Relaxed point defects in MgHg2CdTe4 (I-42m)

Each is one defect in a periodic cell, named by the atoms that it adds and removes. Nearby atoms may have rearranged, and its site needn't be the most stable one. Unless it was free, the lattice is the bulk crystal's, which may come from another functional.

One interstitial Cu atom (Cd12CuHg24Mg12Te48, charge +1), relaxed in r2SCAN+rVV10:
97
Lattice="-9.7689 -9.7689 -6.4768 9.7689 -9.7689 -6.4768 6.5126 -6.5126 12.9537" pbc="T T T"
Te 1.616 -17.91 -11.355
Hg 0.008 -16.26 -9.719
Te 1.659 -21.172 -8.056
Te -1.624 -17.86 -8.054
Te -4.835 -14.657 -8.065
Te 1.652 -14.667 -8.063
Mg 3.268 -22.776 -6.463
Cd 0.013 -19.52 -6.472
Mg -3.244 -16.27 -6.465
Mg 3.272 -16.271 -6.48
Cd -6.47 -13.036 -6.452
Cd -0.007 -13.035 -6.477
Cd 6.496 -12.929 -6.473
Cu 7.034 -15.679 -5.804
Te 4.878 -21.164 -4.882
Te 1.657 -17.874 -4.888
Te -1.65 -14.658 -4.868
Te 4.816 -14.603 -4.864
Te -4.849 -11.365 -4.872
Te 1.647 -11.364 -4.905
Te 8.18 -11.358 -4.867
Te -1.645 -8.152 -4.876
Te 4.889 -8.134 -4.892
Hg -0.02 -16.294 -3.254
Hg 3.231 -19.55 -3.248
Hg -3.249 -13.007 -3.218
Hg 9.807 -13.008 -3.243
Hg -6.522 -9.776 -3.25
Hg -0.008 -9.77 -3.244
Hg 6.554 -9.704 -3.248
Hg -3.27 -6.53 -3.232
Hg 3.302 -6.506 -3.214
Hg 6.489 -16.247 -3.136
Hg 3.125 -12.819 -3.022
Te 4.919 -24.415 -1.582
Te 1.606 -21.125 -1.564
Te -1.595 -17.919 -1.559
Te 4.884 -17.927 -1.588
Te 1.597 -14.66 -1.569
Te -4.876 -14.615 -1.556
Te 8.148 -14.6 -1.575
Te -1.591 -11.408 -1.58
Te -4.908 -8.13 -1.587
Te 1.652 -8.15 -1.616
Te 4.975 -11.353 -1.544
Te -1.61 -4.924 -1.542
Mg 6.513 -26.02 0.018
Cd 3.277 -22.759 0.003
Mg 6.525 -19.502 0.014
Cd -3.249 -16.283 0.024
Cd 3.269 -16.271 0.038
Cd 9.764 -16.257 0.041
Mg -0.004 -13.026 0.016
Mg 6.535 -13.02 0.044
Cd -3.239 -9.752 -0.001
Cd 3.289 -9.737 0.035
Mg 0.084 -6.548 -0.013
Te 4.919 -21.118 1.593
Te 1.611 -17.922 1.608
Te 8.121 -17.904 1.618
Te -1.596 -14.642 1.608
Te 4.905 -14.616 1.616
Te 11.422 -14.602 1.608
Te 1.618 -11.401 1.584
Te 8.142 -11.391 1.609
Te -1.57 -8.113 1.595
Te 4.937 -8.108 1.621
Te 1.632 -4.901 1.596
Hg 9.764 -19.551 3.231
Hg 3.278 -19.513 3.243
Hg -3.255 -13.032 3.214
Hg 3.32 -6.462 3.234
Hg 0.027 -16.265 3.253
Hg 6.513 -16.258 3.273
Hg 13.031 -16.228 3.256
Hg 3.254 -13.009 3.256
Hg 9.778 -12.997 3.261
Hg 6.543 -9.757 3.268
Hg 0.153 -9.859 3.417
Te -1.602 -17.857 4.947
Te 4.872 -17.873 4.906
Te 11.368 -17.864 4.86
Te 1.65 -14.649 4.899
Te 8.172 -14.649 4.904
Te -1.67 -11.382 4.898
Te 4.869 -11.361 4.887
Te 1.696 -8.083 4.92
Mg 3.258 -16.265 6.486
Mg 9.791 -16.258 6.483
Cd 0.003 -13.012 6.487
Cd 6.499 -13.02 6.473
Mg 3.266 -9.766 6.486
Mg 9.761 -9.767 6.513
Te 1.658 -11.374 8.071
Te 8.154 -11.401 8.098
Te 4.849 -8.143 8.09
Hg 6.652 -9.614 9.653

One interstitial C atom (CCd6Hg12Mg6Te24, charge +2), loosely relaxed in r2SCAN+rVV10:
49
Lattice="3.2563 -9.7689 -6.4768 3.2563 9.7689 -6.4768 9.7689 -3.2563 6.4768" pbc="T T T"
Hg 6.537 -3.267 -9.742
Hg 9.723 -0.035 -9.729
Te 8.133 -1.641 -8.075
Te 4.925 1.697 -8.092
Te 4.906 -4.807 -8.025
Cd 6.527 -6.479 -6.459
Mg 9.786 -3.214 -6.534
Cd 6.507 0.015 -6.518
Cd 13.037 -0.022 -6.46
Mg 3.371 3.25 -6.463
Mg 3.251 -3.293 -6.396
Mg 16.253 -3.209 -6.425
Te 4.9 -8.137 -4.894
Te 8.239 -4.84 -4.893
Te 11.423 -1.703 -4.907
Te 4.863 -1.588 -4.869
Te 8.131 1.674 -4.949
Te 4.899 4.884 -4.882
Te 14.695 -4.834 -4.838
Hg 9.773 -0.007 -3.479
Hg 6.523 -3.26 -3.288
Hg 6.543 3.259 -3.253
Hg 3.396 -6.487 -3.204
Hg 9.71 -6.46 -3.153
Hg 13.082 -3.212 -3.193
Hg 3.191 -0.083 -3.181
Te 4.822 1.661 -1.684
Te 11.376 -11.453 -1.58
Te 8.157 -8.198 -1.636
Te 11.501 -4.961 -1.62
Te 4.973 -4.82 -1.557
Te 1.5 -1.629 -1.555
Te 8.101 4.942 -1.641
Te 8.345 -1.44 -1.392
Te 11.166 1.387 -1.373
Mg 6.54 -6.569 -0.071
Mg 6.356 0.017 -0.082
Cd 9.743 -3.51 0.006
Cd 3.243 -3.227 -0.002
C 9.757 -0.019 0.004
Cd 9.764 3.455 0.004
Te 8.341 1.38 1.347
Te 11.165 -1.444 1.375
Te 8.032 -4.994 1.645
Te 4.875 -1.59 1.573
Te 11.42 -8.198 1.651
Hg 9.805 -6.52 3.174
Hg 6.477 -3.21 3.196
Hg 9.782 0.009 3.465

One interstitial C atom (CCd6Hg12Mg6Te24, charge +4), loosely relaxed in r2SCAN+rVV10:
49
Lattice="3.2563 -9.7689 -6.4768 3.2563 9.7689 -6.4768 9.7689 -3.2563 6.4768" pbc="T T T"
Hg 6.566 -3.218 -9.767
Hg 9.658 -0.08 -9.826
Hg 6.675 3.198 -9.519
Te 8.146 -1.64 -8.08
Te 4.895 1.625 -8.069
Te 4.99 -4.762 -8.018
Cd 6.484 -6.556 -6.46
Mg 9.772 -3.2 -6.534
Cd 6.54 -0.013 -6.519
Mg 9.81 3.146 -6.526
Mg 3.446 3.268 -6.477
Cd 6.482 6.482 -6.472
Te 8.242 -4.908 -4.956
Te 11.445 -1.699 -4.951
Te 4.765 -1.583 -4.965
Te 4.846 -8.126 -4.88
Te 8.092 1.681 -4.941
Te 4.898 4.878 -4.853
Te 14.724 -4.808 -4.839
Hg 6.149 -3.613 -3.71
Hg 9.784 -0.007 -3.614
Hg 13.076 -3.19 -3.263
Hg 6.587 3.313 -3.271
Hg 9.404 -6.199 -2.814
Hg 3.544 -0.395 -2.79
Te 4.886 1.708 -1.665
Te 11.356 -11.437 -1.576
Te 8.081 -8.264 -1.647
Te 11.506 -4.909 -1.627
Te 8.097 4.965 -1.63
Te 5.004 -4.837 -1.525
Te 1.477 -1.676 -1.525
Te 8.483 -1.265 -1.266
Te 11.041 1.284 -1.285
Mg 12.989 -12.951 0.032
Cd 9.792 -9.728 0.011
Mg 12.961 -6.609 0
Cd 9.732 -3.537 0.024
C 9.771 0.011 0.009
Mg 6.325 0.078 0.011
Cd 9.787 3.551 0.001
Te 11.038 -1.276 1.286
Te 8.517 1.298 1.301
Te 4.855 -1.62 1.547
Te 7.981 -4.953 1.647
Te 11.512 -8.268 1.661
Hg 10.102 -6.245 2.788
Hg 6.438 -3.154 3.239
Hg 9.837 0.025 3.651

One interstitial C atom (CCd6Hg12Mg6Te24), loosely relaxed in r2SCAN+rVV10:
49
Lattice="3.2563 -9.7689 -6.4768 3.2563 9.7689 -6.4768 9.7689 -3.2563 6.4768" pbc="T T T"
Hg 8.828 -0.507 -10.049
Hg 6.445 -3.328 -9.84
Hg 6.18 3.619 -9.458
Te 4.682 -4.819 -8.257
Te 4.929 1.563 -8.063
Te 8.073 -1.954 -7.877
Cd 6.671 -6.062 -6.814
Mg 3.287 -3.21 -6.478
Mg 3.315 3.209 -6.485
Mg 3.453 -9.615 -6.403
Mg 10.02 -3.272 -6.422
Cd 6.601 -0.037 -6.417
Te 14.75 -4.812 -4.974
C 4.813 -8.861 -4.947
Te 8.362 -4.826 -4.856
Te 8.231 1.647 -4.882
Te 4.926 4.842 -4.918
Te 4.874 -1.637 -4.849
Te 11.485 -1.595 -4.819
Te 5.495 -7.056 -4.389
Hg 13.059 -3.359 -3.268
Hg 6.594 -3.275 -3.291
Hg 3.212 -0.024 -3.21
Hg 9.776 -0.023 -3.185
Hg 6.543 3.218 -3.24
Hg 9.69 -6.692 -3.066
Te 7.936 -8.383 -1.749
Te 11.4 -4.926 -1.615
Te 1.605 -1.621 -1.557
Te 8.077 -1.577 -1.559
Te 4.853 1.647 -1.594
Te 11.481 1.584 -1.585
Te 8.207 4.851 -1.62
Te 11.438 -11.454 -1.541
Te 4.961 -4.833 -1.509
Cd 9.721 -9.715 -0.099
Mg 6.621 -6.621 -0.092
Cd 9.779 -3.244 -0.041
Mg 6.417 0.011 0.049
Cd 9.835 3.225 0.009
Cd 3.33 -3.177 0.058
Te 11.337 -8.038 1.528
Te 8.101 -4.888 1.526
Te 11.432 -1.628 1.567
Te 8.086 1.64 1.556
Te 4.843 -1.542 1.733
Hg 9.613 -0.124 3.12
Hg 9.703 -6.425 3.233
Hg 6.528 -3.235 3.202

One interstitial C atom (CCd6Hg12Mg6Te24, charge -2), loosely relaxed in r2SCAN+rVV10:
49
Lattice="3.2563 -9.7689 -6.4768 3.2563 9.7689 -6.4768 9.7689 -3.2563 6.4768" pbc="T T T"
Hg 6.442 -3.213 -9.781
Hg 5.841 1.498 -9.607
Te 4.842 -4.786 -8.116
Te 8.11 -1.561 -8.117
Te 4.33 1.182 -7.476
Cd 6.762 -6.333 -6.728
Mg 9.837 -3.084 -6.516
Mg 3.182 -3.391 -6.285
Cd 6.555 -0.111 -6.217
C 3.474 -7.74 -4.991
Te 14.661 -4.785 -4.994
Te 4.863 4.977 -4.951
Te 8.264 -4.678 -4.896
Te 11.434 -1.532 -4.86
Te 8.286 1.659 -4.914
Te 4.832 -1.756 -4.714
Te 5.521 -7.408 -4.47
Hg 6.563 3.309 -3.428
Hg 6.515 -9.742 -3.323
Hg 9.678 -6.561 -3.288
Hg 12.717 -3.561 -3.349
Hg 3.114 -0.063 -3.133
Hg 6.389 -3.472 -3.036
Hg 9.889 0.11 -3.032
Te 11.219 -11.432 -1.786
Te 4.99 1.63 -1.758
Te 11.675 1.872 -1.844
Te 4.58 -5.026 -1.63
Te 8.105 -1.595 -1.64
Te 8.07 4.946 -1.625
Te 8.151 -8.131 -1.501
Te 11.293 -5.06 -1.484
Te 1.333 -1.436 -1.501
Cd 3.181 -3.096 -0.189
Cd 9.877 3.253 -0.194
Mg 6.459 -6.344 -0.115
Cd 9.941 -9.68 0.026
Cd 9.683 -3.215 0.046
Mg 6.549 0.076 -0.045
Mg 12.859 0.215 0.001
Mg 12.947 -12.572 0.073
Te 4.857 -1.532 1.477
Te 8.174 1.707 1.509
Te 12.159 -8.979 1.576
Te 8.095 -4.932 1.594
Te 11.366 -1.539 1.618
Hg 10.774 -6.274 2.135
Hg 6.367 -3.332 3.009
Hg 9.686 0.008 3.263

One interstitial C atom (CCd6Hg12Mg6Te24, charge -1, atomic moments summing to 0.5 μB), loosely relaxed in r2SCAN+rVV10:
49
Lattice="3.2563 -9.7689 -6.4768 3.2563 9.7689 -6.4768 9.7689 -3.2563 6.4768" pbc="T T T"
Hg 8.462 -0.664 -9.988
Hg 6.363 -3.396 -9.868
Te 4.694 -4.85 -8.172
Te 4.996 1.652 -8.112
Te 7.966 -2.048 -7.75
Cd 6.643 -6.123 -6.651
Mg 3.28 -3.154 -6.48
Mg 3.351 3.247 -6.52
Mg 10.076 -3.25 -6.419
Cd 6.552 0.01 -6.407
C 4.838 -9.122 -5.101
Te 14.673 -4.841 -4.975
Te 8.218 1.695 -4.896
Te 4.944 4.879 -4.922
Te 8.374 -4.732 -4.839
Te 4.864 -1.606 -4.817
Te 11.531 -1.556 -4.827
Te 5.536 -7.308 -4.397
Hg 3.205 -6.271 -3.241
Hg 6.575 -3.256 -3.219
Hg 13.092 -3.293 -3.209
Hg 3.191 0.012 -3.182
Hg 9.773 0.006 -3.242
Hg 6.518 3.235 -3.203
Hg 9.6 -6.623 -3.083
Te 7.956 -8.37 -1.707
Te 8.232 4.892 -1.664
Te 11.437 -11.476 -1.561
Te 11.397 -4.894 -1.627
Te 1.628 -1.699 -1.608
Te 8.111 -1.534 -1.553
Te 11.458 1.596 -1.586
Te 4.854 1.66 -1.562
Te 4.957 -4.788 -1.476
Cd 9.78 -9.681 -0.111
Mg 6.628 -6.567 -0.109
Cd 9.801 -3.212 -0.022
Mg 0.157 0.031 -0.009
Cd 9.768 3.212 0
Cd 3.406 -3.098 0.11
Mg 6.419 -0.003 0.07
Te 11.389 -8.04 1.512
Te 8.152 -4.9 1.53
Te 11.457 -1.569 1.566
Te 8.056 1.652 1.594
Te 4.815 -1.424 1.814
Hg 6.541 -3.183 3.075
Hg 9.746 -6.5 3.208
Hg 9.625 -0.085 3.155

One interstitial C atom (CCd6Hg12Mg6Te24, charge +1, atomic moments summing to 0.6 μB), loosely relaxed in r2SCAN+rVV10:
49
Lattice="3.2563 -9.7689 -6.4768 3.2563 9.7689 -6.4768 9.7689 -3.2563 6.4768" pbc="T T T"
Hg 9.38 -0.467 -10.12
Hg 6.416 -3.314 -9.748
Hg 5.978 3.651 -9.379
Te 4.789 -4.916 -8.105
Te 8.091 -1.761 -8.032
Te 4.791 1.564 -8.046
Cd 6.989 -6.086 -6.896
Mg 3.308 -3.207 -6.484
Mg 9.885 -3.195 -6.474
Cd 6.581 0.039 -6.471
Mg 3.446 -9.758 -6.306
C 4.871 -8.936 -4.908
Te 14.689 -4.86 -4.906
Te 4.878 -1.593 -4.898
Te 11.407 -1.574 -4.86
Te 8.237 1.653 -4.909
Te 4.869 4.869 -4.89
Te 8.325 -4.777 -4.821
Te 5.26 -7.06 -4.52
Hg 12.955 -3.329 -3.32
Hg 6.491 -3.227 -3.284
Hg 6.569 3.252 -3.323
Hg 3.18 -0.02 -3.247
Hg 9.75 -0.007 -3.172
Hg 12.941 3.341 -3.236
Hg 9.718 -6.668 -3.095
Hg 9.876 6.451 -3.078
Te 7.933 -8.332 -1.774
Te 4.956 1.564 -1.671
Te 4.91 -4.889 -1.568
Te 11.396 -4.935 -1.608
Te 1.622 -1.628 -1.569
Te 8.093 -1.618 -1.581
Te 11.432 1.617 -1.585
Te 8.12 4.864 -1.577
Te 11.488 -11.459 -1.434
Cd 9.691 -9.724 -0.1
Mg 6.604 -6.592 -0.086
Cd 9.772 -3.265 -0.026
Cd 3.287 -3.238 0.034
Mg 6.522 0.02 0.032
Mg 13.01 -0.002 0.02
Cd 9.777 3.235 0.019
Te 11.311 -8.012 1.501
Te 8.082 -4.88 1.546
Te 5.025 -1.708 1.622
Te 11.392 -1.62 1.581
Te 8.127 1.612 1.623
Hg 9.66 -0.132 3.218

One interstitial C atom (CCd6Hg12Mg6Te24, charge +3, atomic moments summing to 0.5 μB), loosely relaxed in r2SCAN+rVV10:
49
Lattice="3.2563 -9.7689 -6.4768 3.2563 9.7689 -6.4768 9.7689 -3.2563 6.4768" pbc="T T T"
Hg 6.533 -3.25 -9.758
Hg 9.678 -0.08 -9.797
Hg 6.69 3.222 -9.55
Te 8.132 -1.649 -8.083
Te 4.892 1.656 -8.091
Te 4.954 -4.795 -8.016
Cd 6.508 -6.525 -6.454
Mg 9.786 -3.201 -6.546
Cd 6.524 0.011 -6.542
Mg 9.804 3.157 -6.52
Mg 3.399 3.261 -6.474
Cd 6.479 6.512 -6.455
Mg 16.232 -3.189 -6.422
Te 8.108 1.66 -4.951
Te 4.872 -8.13 -4.883
Te 8.249 -4.877 -4.935
Te 11.422 -1.68 -4.948
Te 4.795 -1.578 -4.943
Te 4.89 4.876 -4.866
Te 14.697 -4.831 -4.843
Hg 6.257 -3.501 -3.589
Hg 9.755 -0.03 -3.519
Hg 13.067 -3.183 -3.272
Hg 6.596 3.304 -3.291
Hg 9.484 -6.244 -2.868
Hg 3.464 -0.307 -2.87
Te 4.885 1.713 -1.667
Te 11.386 -11.421 -1.572
Te 8.098 -8.247 -1.635
Te 11.518 -4.904 -1.61
Te 8.107 4.948 -1.628
Te 4.997 -4.823 -1.517
Te 1.478 -1.655 -1.524
Te 8.407 -1.349 -1.321
Te 11.081 1.303 -1.325
Cd 9.796 -9.748 0.014
Mg 12.986 -6.592 0.019
Cd 9.73 -3.502 0.02
C 9.758 -0.014 0.001
Mg 6.346 0.05 -0.03
Cd 9.777 3.472 -0.002
Te 11.088 -1.344 1.311
Te 8.444 1.314 1.313
Te 7.991 -4.955 1.644
Te 4.875 -1.614 1.563
Te 11.502 -8.251 1.656
Hg 10.037 -6.301 2.864
Hg 6.465 -3.162 3.259
Hg 9.826 0.026 3.526

One interstitial Zn atom (Cd12Hg24Mg12Te48Zn, charge +2), relaxed in r2SCAN+rVV10:
97
Lattice="-9.7689 -9.7689 -6.4768 9.7689 -9.7689 -6.4768 6.5126 -6.5126 12.9537" pbc="T T T"
Mg -0.01 -19.503 -12.931
Te 1.593 -17.866 -11.348
Hg -0.045 -16.257 -9.658
Te -4.839 -14.666 -8.074
Te 1.653 -14.685 -8.056
Te 1.651 -21.173 -8.011
Mg 3.239 -16.289 -6.47
Cd -0.026 -13.066 -6.493
Cd 6.529 -12.948 -6.475
Cd -6.454 -13.048 -6.449
Te 4.855 -21.179 -4.886
Te 1.655 -17.896 -4.887
Te -1.661 -14.681 -4.878
Te 4.925 -14.718 -4.892
Te -4.799 -11.389 -4.866
Te 1.654 -11.404 -4.94
Te 8.193 -11.38 -4.866
Te -1.605 -8.21 -4.894
Te 4.852 -8.136 -4.889
Hg -3.267 -6.508 -3.468
Hg -6.704 -9.963 -3.441
Hg 3.202 -19.578 -3.254
Hg -0.048 -16.337 -3.278
Hg 6.523 -9.731 -3.304
Hg -3.237 -13.07 -3.174
Hg 9.828 -13.008 -3.235
Hg 0.054 -9.809 -3.247
Hg 3.279 -6.537 -3.167
Hg 6.508 -16.295 -3.017
Hg 3.059 -12.854 -3.031
Te 4.905 -24.426 -1.587
Te 4.857 -17.987 -1.579
Te 1.591 -14.716 -1.598
Te 8.169 -14.598 -1.58
Te -1.572 -11.428 -1.602
Te 4.965 -11.416 -1.614
Te -4.852 -8.089 -1.593
Te 1.601 -8.149 -1.584
Te 8.106 -8.138 -1.587
Te -1.653 -4.953 -1.592
Cd 3.26 -22.782 0.006
Mg 6.523 -19.531 0.014
Cd 3.264 -16.312 0.032
Cd 9.748 -16.289 0.031
Mg -0.018 -13.087 -0.008
Mg 6.514 -13.049 0.023
Cd -3.233 -9.848 -0.006
Cd 3.301 -9.765 -0.026
Cd 9.744 -9.748 0.03
Zn -3.244 -6.524 -0.007
Mg 0.039 -6.515 0
Mg 6.505 -6.521 0.005
Te 1.618 -11.43 1.525
Te 4.916 -21.149 1.591
Te 1.587 -17.946 1.601
Te 8.109 -17.923 1.607
Te -1.613 -14.691 1.591
Te 4.903 -14.655 1.598
Te 11.415 -14.64 1.591
Te 8.122 -11.429 1.598
Te 4.928 -8.154 1.598
Te -1.643 -8.083 1.591
Te 1.615 -4.891 1.585
Hg 3.275 -19.53 3.214
Hg -3.28 -13.075 3.164
Hg 3.251 -13.031 3.21
Hg 9.76 -13.048 3.238
Hg 3.29 -6.508 3.168
Hg 9.725 -19.521 3.27
Hg 0.003 -16.312 3.272
Hg 6.503 -16.288 3.266
Hg 12.992 -16.241 3.289
Hg 6.534 -9.799 3.263
Hg 0.21 -9.976 3.423
Te -1.706 -11.392 4.85
Te 4.858 -17.903 4.893
Te 11.363 -17.896 4.889
Te 1.635 -14.654 4.876
Te 8.151 -14.675 4.89
Te 4.834 -11.378 4.874
Te 11.362 -11.399 4.887
Te 8.16 -8.186 4.904
Te 1.653 -8.1 4.87
Te 4.853 -4.896 4.889
Cd -0.014 -13.001 6.445
Cd 6.474 -13.028 6.442
Mg 3.251 -16.26 6.451
Mg 9.784 -16.264 6.47
Mg 3.236 -9.758 6.45
Mg 9.755 -9.811 6.499
Cd 6.484 -6.556 6.48
Mg 3.278 -3.279 6.489
Te 1.592 -11.324 8.045
Te 8.155 -11.453 8.085
Te 4.801 -8.156 8.096
Hg 6.718 -9.572 9.525
Te 8.132 -8.132 11.435

One interstitial F atom (Cd6FHg12Mg6Te24, charge +1), loosely relaxed in r2SCAN+rVV10:
49
Lattice="3.2563 -9.7689 -6.4768 3.2563 9.7689 -6.4768 9.7689 -3.2563 6.4768" pbc="T T T"
Hg 9.679 -0.946 -9.809
Hg 6.321 -3.457 -9.673
Hg 6.56 3.332 -9.529
Te 4.822 1.659 -8.143
Te 4.829 -5.048 -7.922
Te 7.943 -1.811 -7.937
Mg 3.28 -3.259 -6.483
Mg 9.855 -3.214 -6.512
Cd 12.985 -0.056 -6.549
Cd 6.467 0.134 -6.46
Cd 6.325 6.584 -6.52
Cd 6.691 -6.484 -6.306
F 4.086 -8.281 -5.735
Te 14.734 -4.854 -4.893
Te 4.833 -1.575 -4.915
Te 11.328 -1.544 -4.888
Te 8.155 1.719 -4.903
Te 4.816 4.871 -4.884
Te 8.257 -4.689 -4.844
Te 5.688 -8.015 -4.037
Hg 13.004 -3.272 -3.367
Hg 9.823 6.231 -3.37
Hg 6.538 -3.091 -3.285
Hg 9.764 -6.387 -3.178
Hg 3.181 0.001 -3.244
Hg 9.714 0.085 -3.188
Hg 6.449 3.242 -3.236
Te 7.763 -8.015 -1.953
Te 11.22 -11.421 -1.778
Te 11.469 -4.852 -1.578
Te 4.874 -4.671 -1.598
Te 1.475 -1.542 -1.635
Te 4.839 1.612 -1.587
Te 11.415 1.658 -1.602
Te 8.111 4.876 -1.623
Te 8.115 -1.537 -1.545
Mg 12.887 -12.876 -0.099
Mg 6.411 -6.419 -0.094
Cd 9.783 -3.214 -0.012
Mg 13.006 0.016 -0.039
Mg 6.529 0.132 0.014
Cd 9.779 3.297 0.019
Te 5.047 -1.786 1.427
Te 11.47 -8.245 1.498
Te 8.232 -5.042 1.469
Te 11.404 -1.564 1.579
Te 8.116 1.706 1.645
Hg 9.869 -6.648 3.178
Hg 9.726 -0.007 3.222

One interstitial F atom (Cd6FHg12Mg6Te24, atomic moments summing to 0.6 μB), loosely relaxed in r2SCAN+rVV10:
49
Lattice="3.2563 -9.7689 -6.4768 3.2563 9.7689 -6.4768 9.7689 -3.2563 6.4768" pbc="T T T"
Hg 6.423 -3.351 -9.744
Hg 6.46 3.318 -9.558
Hg 9.959 -0.266 -9.449
Te 4.834 1.62 -8.056
Te 4.832 -4.935 -8.045
Te 8.08 -1.736 -8.043
Mg 3.287 -3.246 -6.474
Mg 9.834 -3.222 -6.49
Cd 6.508 0.003 -6.456
Mg 9.725 3.257 -6.507
Cd 6.355 6.568 -6.455
Cd 6.59 -6.421 -6.434
F 3.911 -8.123 -6.324
Te 14.757 -4.786 -4.929
Te 4.876 -1.65 -4.866
Te 11.403 -1.619 -4.867
Te 8.156 1.642 -4.884
Te 4.84 4.822 -4.878
Te 8.259 -4.774 -4.847
Te 5.361 -7.849 -4.308
Hg 9.6 6.362 -3.487
Hg 13.029 -3.299 -3.278
Hg 13.034 3.173 -3.311
Hg 9.787 -6.521 -3.236
Hg 6.523 -3.272 -3.212
Hg 3.216 -0.027 -3.246
Hg 9.757 -0.013 -3.222
Hg 6.477 3.192 -3.218
Te 11.091 -11.462 -1.84
Te 1.523 -1.613 -1.66
Te 11.434 -4.901 -1.582
Te 8.107 -1.588 -1.569
Te 4.833 1.598 -1.573
Te 11.399 1.627 -1.6
Te 8.102 4.873 -1.619
Te 8.203 -8.108 -1.499
Te 4.867 -4.775 -1.489
Cd 9.846 -9.804 0.043
Cd 9.775 -3.244 -0.006
Mg 12.981 -0.01 -0.013
Mg 6.521 0.059 0.01
Cd 9.799 3.307 0.022
Te 8.152 -4.961 1.528
Te 4.829 -1.585 1.495
Te 11.496 -8.169 1.591
Te 11.392 -1.602 1.607
Te 8.165 1.636 1.603
Hg 9.698 -0.098 3.314
Mg 9.583 -3.161 6.165

One interstitial F atom (Cd12FHg24Mg12Te48, charge -1), relaxed in r2SCAN+rVV10:
97
Lattice="-9.7689 -9.7689 -6.4768 9.7689 -9.7689 -6.4768 6.5126 -6.5126 12.9537" pbc="T T T"
Te 1.629 -17.944 -11.331
Hg 0.015 -16.291 -9.688
Te 1.656 -14.652 -8.063
Cd 0.015 -19.527 -6.464
Mg -3.25 -16.263 -6.477
Mg 3.245 -16.288 -6.48
Cd -6.452 -12.985 -6.504
Cd 0.028 -12.994 -6.454
Mg 3.28 -9.781 -6.47
Cd 6.766 -13.266 -6.358
F 8.223 -14.728 -5.142
Te 4.84 -21.197 -4.893
Te 1.664 -17.898 -4.86
Te -1.62 -14.672 -4.892
Te 4.822 -14.696 -4.867
Te -4.852 -11.32 -4.891
Te 8.192 -11.322 -4.865
Te -1.595 -8.205 -4.915
Te 1.631 -11.317 -4.84
Te 4.806 -8.133 -4.826
Hg -3.286 -6.548 -3.388
Hg 6.56 -16.301 -3.301
Hg 9.804 -13.06 -3.306
Hg -3.236 -12.994 -3.293
Hg 3.265 -13.004 -3.254
Hg 3.306 -19.52 -3.198
Hg 0.032 -16.267 -3.223
Hg -6.507 -9.779 -3.162
Hg 6.499 -9.768 -3.25
Hg 0.106 -9.639 -3.112
Hg 3.133 -6.586 -3.109
Te -1.596 -4.889 -1.886
Te 1.628 -21.162 -1.609
Te -1.604 -17.922 -1.599
Te 4.927 -17.916 -1.555
Te -4.862 -14.593 -1.6
Te 1.615 -14.608 -1.573
Te 8.109 -14.609 -1.614
Te -1.579 -11.415 -1.627
Te 4.864 -11.369 -1.573
Te 11.412 -11.429 -1.56
Te -4.871 -8.093 -1.599
Te 8.121 -8.124 -1.579
Te 4.909 -4.91 -1.613
Te 1.417 -7.913 -1.356
Mg 6.519 -26.02 -0.001
Mg 6.522 -19.551 0.019
Mg 0.041 -19.525 -0.035
Cd 3.257 -16.274 0.005
Cd 9.724 -16.258 -0.017
Cd -3.228 -16.242 -0.014
Mg 13.013 -13.053 0.01
Mg -0.015 -13.014 0.018
Mg 6.507 -13.001 -0.021
Cd -3.269 -9.826 -0.04
Cd 3.178 -9.675 -0.046
Mg -0.418 -6.084 0.352
Te 4.917 -21.178 1.59
Te 8.157 -17.957 1.609
Te 1.613 -17.919 1.6
Te 11.426 -14.685 1.602
Te -1.591 -14.636 1.622
Te 4.933 -14.636 1.586
Te 1.635 -11.415 1.581
Te 8.136 -11.425 1.59
Te -1.636 -8.267 1.62
Te 4.922 -8.135 1.577
Te 1.764 -4.87 1.618
Hg 3.268 -19.564 3.211
Hg 6.545 -16.296 3.228
Hg 9.787 -13.052 3.22
Hg -3.289 -13.027 3.227
Hg 3.292 -13.021 3.217
Hg 6.524 -9.782 3.225
Hg 9.85 -19.475 3.324
Hg 12.957 -16.353 3.326
Hg 0.005 -16.301 3.287
Hg 0.029 -9.821 3.271
Hg 3.323 -6.534 3.27
Te 4.879 -17.91 4.86
Te 1.672 -14.658 4.879
Te 8.18 -14.683 4.885
Te 14.647 -14.672 4.889
Te -1.666 -11.409 4.893
Te 4.873 -11.37 4.893
Te 1.639 -8.14 4.881
Te 11.469 -17.978 5.047
Mg 3.29 -16.283 6.445
Cd -0.015 -13.049 6.475
Cd 6.532 -13.016 6.479
Cd 12.994 -13.049 6.51
Mg 3.253 -9.75 6.472
Te 8.239 -11.393 8.027
Te 1.599 -11.347 8.029
Te 4.843 -8.088 8.028
Hg 6.568 -9.715 9.545
Te 8.098 -8.137 11.357
